Relaxed surfaces of Hf2ZnC (P63/mmc)

Miller indices refer to the conventional cell with roughly a = 3.3 Å, c = 14.5 Å. A slab's termination, or an adsorbate's site, needn't be the most stable one. Unless it was free, the lattice is the bulk crystal's, which may come from another functional.

A (20-21) slab (16 C, 32 Hf and 16 Zn atoms), relaxed in r2SCAN with the first 28 atoms held:
64
Lattice="3.2573 0 0 1.6287 28.5309 0 0 0 28.1076" pbc="T T F"
Hf 1.629 26.531 11.711
Zn 1.629 9.944 11.952
C 3.257 20.631 12.069
Zn 3.257 2.788 12.186
Hf 1.629 14.731 12.428
Hf 3.257 7.575 12.662
C 3.257 27.694 12.771
Hf 1.629 19.282 12.88
Hf 3.257 12.126 13.114
Zn 1.629 24.07 13.356
C 1.629 6.226 13.473
Zn 3.257 16.914 13.59
Hf 3.257 0.327 13.832
Hf 3.257 21.701 14.066
C 1.629 13.289 14.175
Hf 3.257 4.877 14.284
Hf 3.257 26.252 14.518
Zn 3.257 9.665 14.76
C 1.629 20.352 14.876
Zn 1.629 2.509 14.993
Hf 3.257 14.453 15.235
Hf 1.629 7.297 15.469
C 1.629 27.415 15.578
Hf 3.257 19.003 15.687
Hf 1.629 11.847 15.921
Zn 3.257 23.791 16.163
C 3.257 5.947 16.28
Zn 1.629 16.635 16.397
Hf 3.257 12.527 7.832
C 1.629 13.808 8.501
Hf 3.257 22.257 8.656
Hf 3.257 26.725 9.11
C 1.629 20.857 9.178
Zn 1.629 24.442 9.391
Zn 3.257 10.148 9.611
Hf 3.257 14.956 9.637
C 1.629 28.006 9.893
Hf 1.629 7.821 9.951
Hf 3.257 19.565 10.088
Hf 1.629 12.396 10.369
C 3.257 6.486 10.617
Zn 1.629 17.179 10.813
Hf 1.629 0.567 11.022
Hf 1.629 21.947 11.244
Zn 3.257 24.253 11.34
C 3.257 13.596 11.404
Hf 1.629 5.161 11.512
Hf 1.629 0.016 16.645
Hf 1.629 21.417 16.836
Zn 3.257 2.304 16.996
C 3.257 13.026 17.027
Hf 1.629 4.615 17.097
Zn 1.629 9.298 17.339
Hf 1.629 25.993 17.325
C 3.257 20.115 17.744
Hf 1.629 14.168 17.937
Hf 3.257 6.974 18.277
Zn 3.257 16.463 18.322
Hf 1.629 18.777 18.381
C 3.257 27.079 18.462
Zn 1.629 2.109 18.943
C 1.629 5.695 19.171
Hf 1.629 28.36 19.244
Hf 3.257 4.283 19.682
